Relaxed structures from a DFT study of these cases:
- a Si dangling bond (backed by three N) with Sb in place of the Si near the interface of SiO2 on Si3N4
- a Si dangling bond (backed by three N) near the interface of SiO2 on Si3N4

They can include metastable forms and reference structures, such as a clean host or a free molecule. Learned potentials proposed many of the starting structures, and made any amorphous part.

A periodic cell (H10N81O75SbSi96, charge +2), relaxed in r2SCAN:
263
Lattice="11.3 0 0 0 11.3 0 0.0291 0.0511 25.4063" pbc="T T T"
O 6.309 10.138 0.121
Si 6.885 8.62 0.224
N 1.81 6.475 0.32
Si 3.217 9.728 0.282
O 10.524 10.589 0.312
O 8.99 5.903 0.376
N 10.729 7.87 0.42
Si 9.652 2.25 0.657
O 4.993 5.939 0.8
N 4.194 8.366 0.802
O 11.089 2.957 0.95
N 1.684 9.267 0.863
Si 1.16 2.022 1.044
Si 6.118 4.806 1.065
N 3.785 11.142 1.081
N 8.309 3.083 1.249
Si 3.486 3.828 1.301
Si 5.519 10.913 1.255
Si 10.026 6.617 1.384
N 6.269 1.038 1.599
O 2.564 2.54 1.667
N 5.094 3.515 1.718
N 9.281 0.868 1.833
N 6.643 7.971 1.832
Si 1.55 6.137 1.935
Si 10.639 11.12 1.863
Si 7.783 1.585 2.04
N 11.224 5.52 1.987
N 0.683 0.889 2.217
N 2.733 4.966 2.321
N 7.115 5.274 2.424
Si 5.036 8.405 2.352
Si 1.318 9.19 2.555
Si 5.53 2.16 2.708
Si 8.044 3.878 2.746
N 5.206 10.051 2.779
Si 7.417 6.911 2.917
N 9.164 7.084 2.914
H 10.284 9.051 2.919
N 10.996 9.771 2.853
Si 3.764 11.027 2.871
N 1.505 7.543 3.061
N 7.097 2.541 3.389
Si 10.997 4.626 3.425
H 3.667 6.857 3.454
N 2.397 10.184 3.498
N 4.321 1.262 3.625
N 0.889 3.439 3.742
N 9.488 3.882 3.7
N 4.438 7.468 3.685
Si 0.718 1.708 3.817
Si 2.403 4.244 3.829
H 9.696 1.614 3.894
N 10.473 1.321 4.464
Si 9.698 6.736 4.543
N 11.192 5.999 4.643
N 6.867 7.269 4.601
N 2.45 5.669 4.723
Si 1.377 6.921 4.698
N 1.964 1.147 4.903
N 3.451 3.516 4.979
Si 3.54 1.853 5.094
Si 1.905 10.719 5.074
H 7.41 2.413 5.192
Si 5.257 7.147 5.152
N 8.539 5.533 5.254
Si 9.058 3.923 5.4
N 0.344 10.399 5.658
Si 10.296 0.301 5.761
N 9.278 7.795 5.849
N 8.06 2.67 5.95
Si 3.325 4.965 5.948
N 4.888 5.643 6.036
Si 7.826 6.842 5.981
N 1.877 7.699 6.197
N 3.093 10.147 6.222
H 10.935 4.9 6.273
N 8.931 10.688 6.281
H 5.57 10.631 6.444
N 10.244 4.219 6.587
N 5.077 8.229 6.555
N 4.203 1.523 6.674
Si 3.357 8.532 6.775
Si 9.316 9.095 6.902
Si 4.298 11.126 6.974
N 10.766 0.855 7.285
N 2.298 5.161 7.356
N 7.019 6.55 7.438
Si 0.387 10.634 7.358
Si 7.471 2.478 7.548
Si 5.808 5.259 7.463
N 6.074 3.536 7.657
Si 1.842 6.787 7.717
N 7.717 9.159 7.759
Si 7.997 10.899 7.764
N 6.811 0.863 7.93
Si 6.357 8.131 7.899
N 10.779 9.292 7.933
Si 4.683 2.535 8.089
N 1.641 0.196 8.16
Si 10.248 3.802 8.229
N 0.581 3.165 8.251
N 3.183 7.7 8.316
Si 0.54 1.484 8.406
N 8.936 2.72 8.499
Si 1.983 4.066 8.623
N 4.226 10.838 8.7
N 3.264 3.061 8.87
N 4.901 5.545 8.864
N 0.596 6.938 8.902
N 8.893 11.18 9.208
Si 5.669 0.368 9.253
Si 0.258 8.594 9.275
N 10.205 4.904 9.536
Si 4.306 7.02 9.467
N 5.626 8.152 9.49
Si 2.612 10.966 9.452
Si 9.404 1.486 9.615
H 5.243 4.971 9.629
N 5.106 1.859 9.715
N 1.717 9.519 9.865
N 11.099 1.302 9.966
N 1.724 4.82 10.145
H 9.449 4.693 10.175
Si 0.269 5.735 10.182
N 6.479 10.645 10.304
Si 3.576 2.3 10.434
N 2.417 0.993 10.676
Si 8.052 11.191 10.707
N 10.896 8.701 10.841
Si 5.853 9.155 10.88
N 8.439 1.593 11.003
N 3.847 6.508 11.043
Si 0.645 0.872 11.395
Si 2.923 5.024 11.365
Si 1.148 9.195 11.475
Sb 9.487 7.425 11.619
N 3.677 3.489 11.711
N 11.187 6.196 11.798
N 4.448 9.193 11.922
O 7.034 8.765 11.97
Si 3.746 7.651 12.341
N 0.936 10.674 12.264
N 8.694 10.762 12.257
N 2.011 8.004 12.393
Si 9.077 1.181 12.527
N 10.78 1.609 12.599
O 2.222 5.418 12.783
O 5.592 4.784 12.942
Si 1.119 6.606 12.933
N 6.066 11.091 13.045
Si 7.417 9.974 13.063
Si 4.525 3.571 13.277
Si 4.586 10.272 13.338
N 9.575 8.177 13.459
O 3.233 11.152 13.515
O 5.412 2.277 13.585
H 10.261 8.908 13.598
O 8.031 1.636 13.702
N 4.632 7.082 13.768
Si 1.679 10.75 13.812
Si 5.991 5.996 13.949
O 7.43 6.816 13.945
Si 6.485 1.171 13.988
Si 0.109 1.904 14.15
O 1.208 3.076 14.169
O 0.8 6.879 14.506
O 0.876 0.556 14.628
O 3.592 3.767 14.626
Si 8.367 8.004 14.646
O 1.503 9.409 14.656
N 7.522 9.501 14.712
N 4.806 9.573 14.918
O 10.248 2.216 15.202
O 6.181 5.177 15.342
Si 4.485 7.94 15.272
Si 2.233 3.303 15.427
O 6.327 0.571 15.499
Si 1.496 8.013 15.464
Si 6.226 10.233 15.686
O 3.016 7.622 15.841
O 9.048 7.835 16.088
O 2.401 1.879 16.238
O 5.615 7.419 16.338
O 1.488 4.375 16.441
Si 6.302 5.981 16.744
Si 10.213 2.009 16.806
O 10.464 5.81 16.833
O 0.774 8.248 16.874
O 8.718 1.556 17.146
O 0.058 0.975 17.258
Si 9.269 6.79 17.305
O 6.099 9.974 17.28
Si 1.664 0.906 17.374
Si 0.179 4.681 17.405
O 7.791 6.095 17.376
O 1.941 10.581 17.466
O 10.549 3.38 17.557
O 5.417 5.146 17.76
Si 1.189 9.263 18.092
O 4.653 2.792 18.353
Si 7.944 1.8 18.538
O 7.246 3.263 18.568
O 6.807 0.712 18.72
O 2.23 1.586 18.734
Si 5.766 3.91 18.732
O 9.66 7.48 18.729
O 11.064 9.708 18.726
Si 5.798 10.784 18.662
O 4.34 0.164 18.792
O 0.583 5.12 18.893
Si 3.797 1.656 19.132
O 2.074 8.405 19.175
Si 9.97 8.85 19.562
O 9.031 1.514 19.695
O 8.55 9.584 19.783
O 6.015 9.848 19.97
O 5.707 4.605 20.184
O 3.829 6.575 20.202
Si 0.726 4.989 20.496
Si 2.494 7.481 20.461
O 3.917 2.136 20.668
O 1.821 3.82 20.729
O 1.307 6.455 20.932
Si 7.366 9.855 20.87
Si 4.821 5.618 21.078
O 10.619 8.767 21.06
Si 8.955 1.009 21.23
O 10.642 4.564 21.292
Si 3.122 3.26 21.507
O 7.662 11.338 21.505
O 10.236 0.092 21.6
O 2.876 8.479 21.697
O 8.94 2.426 22.026
O 3.964 4.568 21.982
O 5.793 6.533 21.974
O 7.28 8.719 22.028
Si 10.838 9.991 22.125
Si 10.032 3.556 22.445
O 1.115 10.299 22.381
O 2.659 2.459 22.812
Si 6.819 7.398 22.858
Si 2.186 9.226 22.936
O 11.267 2.669 22.983
O 8.101 6.485 23.276
O 10.12 9.48 23.485
Si 1.39 2.922 23.657
O 9.341 4.316 23.715
O 1.433 4.606 23.751
O 1.276 8.157 23.769
O 3.682 6.546 23.985
O 3.228 9.828 24.047
Si 8.334 5.36 24.426
N 6.125 7.773 24.392
Si 2.543 5.495 24.544
H 9.578 1.78 24.707
O 1.488 1.866 24.895
O 6.916 4.771 25.015
Si 4.706 7.162 25.111
Si 9.969 9.274 25.065
O 3.371 4.24 25.164
Si 1.082 7.989 25.353
O 8.46 8.89 25.382

A periodic cell (H10N81O75SbSi96), relaxed in r2SCAN:
263
Lattice="11.3 0 0 0 11.3 0 0.0291 0.0511 25.4063" pbc="T T T"
O 6.308 10.147 0.127
Si 6.875 8.626 0.234
N 1.8 6.476 0.328
Si 3.219 9.735 0.298
O 10.51 10.593 0.317
O 9.001 5.906 0.36
N 10.723 7.869 0.416
Si 9.638 2.257 0.679
O 4.994 5.93 0.785
N 4.191 8.37 0.807
O 11.091 2.951 0.932
N 1.678 9.273 0.863
Si 1.159 2.016 1.047
Si 6.128 4.808 1.076
N 3.783 11.152 1.077
N 8.309 3.103 1.279
Si 3.485 3.831 1.306
Si 5.517 10.918 1.272
Si 10.017 6.62 1.399
N 6.274 1.047 1.606
O 2.567 2.537 1.653
N 5.094 3.518 1.713
N 9.27 0.873 1.821
N 6.635 7.969 1.821
Si 1.535 6.134 1.949
Si 10.627 11.129 1.879
N 11.213 5.509 1.987
Si 7.782 1.602 2.067
N 0.685 0.883 2.21
N 2.723 4.962 2.32
N 7.116 5.288 2.423
Si 5.038 8.42 2.366
Si 1.312 9.192 2.563
Si 5.525 2.164 2.715
Si 8.045 3.899 2.792
N 10.989 9.77 2.847
N 5.216 10.06 2.79
Si 7.404 6.931 2.945
N 9.161 7.11 2.892
H 10.277 9.053 2.942
Si 3.765 11.022 2.874
N 1.488 7.542 3.062
N 7.083 2.554 3.405
Si 10.992 4.613 3.439
H 3.635 6.889 3.467
N 2.394 10.182 3.499
N 4.316 1.266 3.622
N 0.892 3.424 3.731
N 9.503 3.845 3.723
N 4.416 7.488 3.684
Si 0.72 1.694 3.824
Si 2.398 4.24 3.835
H 9.732 1.854 4.08
N 10.476 1.279 4.444
Si 9.671 6.715 4.528
N 11.177 5.992 4.629
N 6.841 7.379 4.577
N 2.436 5.665 4.72
Si 1.359 6.915 4.712
N 1.971 1.139 4.899
N 3.455 3.519 4.974
Si 3.539 1.857 5.098
N 8.452 5.545 5.112
Si 1.907 10.711 5.087
H 7.425 2.451 5.208
Si 5.258 7.206 5.154
Si 9.045 4.009 5.445
N 0.341 10.402 5.657
Si 10.293 0.301 5.773
N 9.28 7.771 5.841
Si 3.332 4.979 5.945
Si 7.8 6.837 5.92
N 8.083 2.697 5.958
N 4.89 5.658 6.016
N 1.871 7.691 6.201
N 3.089 10.136 6.226
H 10.887 4.973 6.342
N 8.93 10.673 6.27
H 5.571 10.668 6.412
N 10.203 4.282 6.632
N 5.082 8.27 6.554
N 4.196 1.526 6.675
Si 3.369 8.515 6.79
Si 9.31 9.074 6.887
Si 4.298 11.122 6.961
N 10.752 0.839 7.307
N 2.307 5.15 7.356
Si 5.81 5.263 7.434
N 7.021 6.548 7.4
Si 0.377 10.627 7.365
Si 7.49 2.48 7.551
N 6.084 3.534 7.65
Si 1.849 6.774 7.725
N 7.715 9.151 7.752
Si 8 10.886 7.752
N 6.817 0.86 7.921
Si 6.344 8.129 7.858
N 10.781 9.27 7.926
N 1.648 0.189 8.147
Si 4.698 2.536 8.085
Si 10.279 3.784 8.223
N 0.612 3.14 8.256
N 3.183 7.676 8.316
Si 0.55 1.479 8.405
N 8.954 2.703 8.506
Si 1.987 4.044 8.616
N 4.233 10.833 8.692
N 3.288 3.064 8.876
N 4.919 5.536 8.854
N 0.597 6.923 8.914
Si 5.678 0.361 9.238
N 8.893 11.155 9.199
Si 0.26 8.585 9.275
Si 4.309 7.01 9.444
Si 2.609 10.947 9.44
N 5.63 8.143 9.474
Si 9.422 1.453 9.595
N 10.228 4.867 9.563
H 5.293 4.976 9.613
N 5.122 1.851 9.716
N 1.711 9.524 9.871
N 11.105 1.269 9.971
N 1.749 4.813 10.145
H 9.536 4.569 10.239
Si 0.284 5.711 10.188
N 6.477 10.64 10.308
Si 3.587 2.287 10.421
N 2.43 0.98 10.675
Si 8.06 11.175 10.687
N 10.889 8.694 10.839
Si 5.855 9.142 10.856
N 8.451 1.574 10.992
N 3.87 6.502 11.038
Si 0.658 0.854 11.377
Si 2.942 5.022 11.352
Si 1.14 9.194 11.462
Sb 9.518 7.395 11.594
N 3.69 3.478 11.712
N 11.2 6.156 11.815
N 4.455 9.186 11.92
O 7.026 8.75 11.967
N 8.697 10.746 12.249
Si 3.742 7.646 12.322
N 0.931 10.666 12.275
N 2.013 8.007 12.399
Si 9.084 1.162 12.508
N 10.783 1.595 12.601
O 2.254 5.421 12.783
O 5.609 4.773 12.946
Si 1.132 6.597 12.921
Si 7.418 9.962 13.042
N 6.069 11.084 13.048
Si 4.533 3.562 13.261
Si 4.588 10.262 13.323
N 9.591 8.159 13.45
O 3.239 11.145 13.526
O 5.424 2.276 13.6
H 10.242 8.927 13.555
O 8.044 1.623 13.697
N 4.639 7.076 13.767
Si 1.68 10.742 13.802
Si 5.994 5.993 13.943
Si 6.498 1.162 13.978
O 7.438 6.803 13.961
Si 0.116 1.891 14.137
O 1.21 3.071 14.168
O 0.823 6.862 14.509
O 0.894 0.556 14.637
O 3.603 3.758 14.625
Si 8.383 8.001 14.626
O 1.506 9.415 14.676
N 7.533 9.495 14.7
N 4.812 9.57 14.915
O 10.265 2.216 15.205
O 6.178 5.175 15.344
Si 4.494 7.938 15.26
Si 2.241 3.3 15.412
O 6.344 0.567 15.497
Si 1.509 8.005 15.453
Si 6.237 10.227 15.663
O 3.029 7.624 15.848
O 9.05 7.838 16.085
O 2.412 1.883 16.243
O 5.617 7.42 16.345
O 1.496 4.37 16.438
Si 6.306 5.985 16.736
Si 10.228 2.009 16.802
O 10.465 5.804 16.829
O 0.789 8.232 16.875
O 8.732 1.561 17.146
O 0.067 0.974 17.269
Si 9.273 6.792 17.293
O 6.118 9.974 17.268
Si 1.674 0.902 17.366
Si 0.188 4.681 17.395
O 7.796 6.093 17.375
O 1.949 10.577 17.469
O 10.561 3.378 17.562
O 5.43 5.148 17.764
Si 1.198 9.252 18.084
O 4.666 2.794 18.358
Si 7.958 1.799 18.537
O 7.259 3.263 18.576
Si 5.814 10.783 18.645
O 6.818 0.715 18.716
O 2.242 1.577 18.731
Si 5.779 3.914 18.734
O 9.665 7.475 18.724
O 11.073 9.698 18.722
O 4.356 0.166 18.784
O 0.591 5.126 18.884
Si 3.808 1.654 19.13
O 2.083 8.405 19.178
Si 9.978 8.843 19.56
O 9.045 1.506 19.69
O 8.559 9.58 19.777
O 6.027 9.849 19.957
O 5.719 4.609 20.187
O 3.83 6.57 20.199
Si 0.731 4.988 20.487
Si 2.499 7.481 20.466
O 3.921 2.132 20.667
O 1.833 3.823 20.709
O 1.309 6.454 20.927
Si 7.374 9.85 20.865
Si 4.827 5.62 21.081
O 10.621 8.76 21.058
Si 8.97 1.003 21.228
O 10.647 4.558 21.275
Si 3.123 3.259 21.505
O 7.672 11.336 21.496
O 10.248 0.082 21.591
O 2.88 8.472 21.703
O 8.952 2.422 22.015
O 3.971 4.563 21.974
O 5.792 6.543 21.967
O 7.281 8.717 22.019
Si 10.847 9.982 22.133
Si 10.038 3.559 22.444
O 1.125 10.288 22.369
O 2.653 2.462 22.804
Si 6.813 7.404 22.871
O 11.277 2.678 22.973
Si 2.191 9.218 22.952
O 8.094 6.484 23.268
O 10.128 9.483 23.488
Si 1.394 2.932 23.668
O 9.336 4.328 23.691
O 1.438 4.615 23.74
O 1.274 8.154 23.774
O 3.676 6.55 23.989
O 3.229 9.829 24.051
Si 8.332 5.364 24.43
N 6.112 7.785 24.387
Si 2.538 5.504 24.56
H 9.546 1.818 24.715
O 1.49 1.868 24.891
O 6.918 4.77 25.01
Si 4.701 7.17 25.124
Si 9.964 9.275 25.078
O 3.359 4.238 25.164
O 8.447 8.885 25.342
Si 1.078 7.995 25.367

A periodic cell (H10N81O75SbSi96, charge -1, net moment 1 μB), relaxed in r2SCAN:
263
Lattice="11.3 0 0 0 11.3 0 0.0291 0.0511 25.4063" pbc="T T T"
O 6.32 10.145 0.12
Si 6.883 8.623 0.234
N 1.81 6.479 0.325
Si 3.229 9.738 0.292
O 10.512 10.594 0.317
O 9.003 5.918 0.362
N 10.733 7.868 0.414
Si 9.65 2.26 0.683
O 5 5.931 0.787
N 4.2 8.373 0.805
O 11.103 2.955 0.926
N 1.687 9.277 0.855
Si 1.168 2.015 1.049
Si 6.135 4.811 1.083
N 3.798 11.154 1.064
N 8.322 3.109 1.28
Si 3.494 3.83 1.302
Si 5.53 10.922 1.264
Si 10.027 6.622 1.403
N 6.289 1.051 1.594
O 2.58 2.534 1.643
N 5.103 3.519 1.709
N 9.28 0.876 1.823
N 6.646 7.968 1.82
Si 1.545 6.137 1.948
Si 10.636 11.131 1.882
N 11.224 5.51 1.981
Si 7.793 1.607 2.067
N 0.693 0.885 2.209
N 2.73 4.961 2.31
N 7.126 5.29 2.425
Si 5.05 8.423 2.368
Si 1.325 9.196 2.56
Si 5.537 2.164 2.71
Si 8.058 3.902 2.797
N 11.001 9.769 2.841
N 5.229 10.065 2.78
N 9.174 7.111 2.892
Si 3.777 11.028 2.865
Si 7.418 6.933 2.95
H 10.289 9.055 2.953
N 1.503 7.545 3.056
N 7.092 2.556 3.401
Si 11.007 4.615 3.438
H 3.649 6.9 3.48
N 2.406 10.19 3.484
N 4.328 1.27 3.606
N 0.907 3.426 3.723
N 9.518 3.847 3.719
N 4.436 7.496 3.687
Si 0.734 1.695 3.831
Si 2.413 4.243 3.832
H 9.748 1.857 4.11
N 10.495 1.276 4.455
Si 9.689 6.713 4.532
N 11.196 5.993 4.621
N 6.861 7.382 4.576
N 2.459 5.672 4.708
Si 1.379 6.92 4.712
N 1.994 1.143 4.886
N 3.475 3.525 4.96
Si 3.56 1.863 5.092
N 8.47 5.544 5.112
Si 1.93 10.714 5.085
H 7.454 2.439 5.221
Si 5.28 7.213 5.162
Si 9.069 4.008 5.45
N 0.369 10.406 5.654
Si 10.325 0.305 5.798
N 9.302 7.77 5.837
Si 3.352 4.985 5.94
Si 7.822 6.841 5.923
N 8.125 2.684 5.956
N 4.911 5.663 6.009
N 1.892 7.695 6.193
N 3.127 10.133 6.192
H 5.622 10.695 6.262
N 8.967 10.664 6.277
H 10.912 4.969 6.359
N 4.24 1.526 6.644
N 10.229 4.272 6.632
N 5.109 8.28 6.553
Si 3.394 8.522 6.789
Si 9.347 9.068 6.896
Si 4.372 11.112 6.894
N 10.785 0.826 7.333
N 2.32 5.148 7.339
Si 5.84 5.259 7.429
N 7.041 6.551 7.397
Si 0.411 10.621 7.37
Si 7.535 2.464 7.557
N 6.129 3.535 7.619
Si 1.866 6.77 7.719
N 7.749 9.144 7.759
Si 8.054 10.881 7.771
N 6.862 0.84 7.889
Si 6.369 8.134 7.868
N 10.817 9.257 7.916
N 1.683 0.17 8.141
Si 4.739 2.539 8.058
N 0.654 3.114 8.23
Si 10.319 3.747 8.22
N 3.207 7.665 8.3
Si 0.581 1.453 8.464
N 8.991 2.675 8.514
Si 2.015 4.028 8.601
N 4.31 10.786 8.602
N 4.946 5.532 8.844
N 3.34 3.08 8.854
N 0.612 6.922 8.899
Si 5.71 0.344 9.194
N 8.925 11.144 9.229
Si 0.302 8.589 9.277
Si 4.325 6.999 9.44
Si 2.684 10.922 9.41
N 10.248 4.853 9.54
N 5.642 8.134 9.476
H 5.288 4.95 9.601
Si 9.461 1.447 9.652
N 5.191 1.852 9.654
N 1.753 9.504 9.861
N 11.141 1.302 10.027
N 1.76 4.813 10.117
H 9.57 4.543 10.224
Si 0.295 5.707 10.164
N 6.474 10.631 10.299
Si 3.651 2.244 10.385
N 2.626 0.89 10.591
Si 8.05 11.173 10.696
N 10.904 8.718 10.825
Si 5.836 9.145 10.857
N 8.404 1.569 10.992
N 3.868 6.496 11.026
Si 2.942 5.005 11.331
Si 0.738 1.071 11.517
Si 1.141 9.263 11.458
Sb 9.526 7.426 11.56
N 3.698 3.467 11.679
N 11.194 6.166 11.783
N 4.426 9.183 11.913
O 6.984 8.74 11.982
Si 3.715 7.643 12.307
N 0.913 10.722 12.269
N 8.625 10.755 12.278
N 1.999 8.027 12.398
Si 8.972 1.182 12.55
N 10.592 1.625 12.689
O 2.243 5.428 12.753
Si 1.12 6.609 12.893
O 5.582 4.737 12.97
Si 7.356 9.962 13.05
N 6.001 11.072 13.063
Si 4.466 3.55 13.261
Si 4.524 10.253 13.326
N 9.566 8.161 13.434
H 10.2 8.944 13.545
O 3.196 11.142 13.578
O 7.908 1.65 13.718
O 5.293 2.24 13.652
N 4.615 7.059 13.759
Si 1.614 10.787 13.803
Si 5.965 5.974 13.941
Si 6.393 1.148 14.004
O 7.412 6.782 13.957
Si 0.022 1.925 14.15
O 1.1 3.129 14.22
O 0.784 6.865 14.481
O 3.525 3.785 14.618
Si 8.354 7.991 14.604
O 0.832 0.597 14.657
O 1.419 9.446 14.678
N 7.486 9.475 14.705
N 4.766 9.548 14.92
Si 4.446 7.919 15.247
O 10.218 2.259 15.279
Si 2.173 3.319 15.417
O 6.15 5.173 15.356
Si 1.454 8.022 15.419
O 6.269 0.539 15.523
Si 6.187 10.198 15.667
O 2.971 7.625 15.816
O 9.023 7.817 16.066
O 2.372 1.901 16.253
O 5.548 7.408 16.361
O 1.463 4.38 16.488
Si 6.259 5.987 16.743
Si 10.206 2.012 16.854
O 10.405 5.775 16.851
O 0.755 8.223 16.865
O 8.711 1.543 17.19
O 0.038 0.962 17.309
Si 9.228 6.79 17.289
O 6.09 9.95 17.282
Si 1.646 0.9 17.358
Si 0.149 4.677 17.429
O 7.743 6.114 17.398
O 1.93 10.572 17.46
O 10.548 3.362 17.656
O 5.394 5.135 17.772
Si 1.177 9.245 18.064
O 4.649 2.774 18.359
Si 7.927 1.788 18.564
O 7.232 3.254 18.594
O 6.791 0.7 18.746
O 2.223 1.558 18.734
Si 5.752 3.903 18.735
O 9.628 7.487 18.717
O 11.06 9.697 18.721
Si 5.792 10.764 18.652
O 4.334 0.145 18.802
O 0.554 5.169 18.907
Si 3.786 1.638 19.128
O 2.059 8.397 19.17
Si 9.96 8.848 19.552
O 9.009 1.51 19.727
O 8.549 9.598 19.784
O 6.012 9.836 19.973
O 5.694 4.599 20.19
O 3.819 6.574 20.199
Si 0.713 5 20.501
Si 2.485 7.485 20.461
O 3.9 2.132 20.663
O 1.811 3.826 20.709
Si 7.362 9.847 20.873
O 1.306 6.457 20.953
Si 4.811 5.62 21.079
O 10.605 8.76 21.054
Si 8.949 0.999 21.257
O 10.634 4.562 21.297
Si 3.105 3.261 21.498
O 7.654 11.326 21.527
O 10.233 0.081 21.608
O 2.877 8.482 21.692
O 3.948 4.567 21.973
O 5.785 6.535 21.967
O 7.282 8.704 22.019
O 8.941 2.416 22.051
Si 10.839 9.976 22.132
O 1.118 10.285 22.365
Si 10.033 3.554 22.461
O 2.646 2.462 22.8
Si 6.811 7.393 22.87
Si 2.191 9.22 22.946
O 11.277 2.674 22.98
O 8.092 6.471 23.264
O 10.132 9.474 23.491
Si 1.394 2.93 23.674
O 9.343 4.326 23.712
O 1.439 4.613 23.748
O 1.28 8.152 23.77
O 3.683 6.55 23.988
O 3.233 9.83 24.043
Si 8.335 5.365 24.439
N 6.118 7.781 24.387
Si 2.545 5.503 24.56
H 9.555 1.817 24.721
O 1.495 1.861 24.89
O 6.921 4.771 25.014
Si 4.705 7.17 25.126
Si 9.972 9.273 25.082
O 3.37 4.238 25.157
O 8.454 8.879 25.34
Si 1.087 7.997 25.365
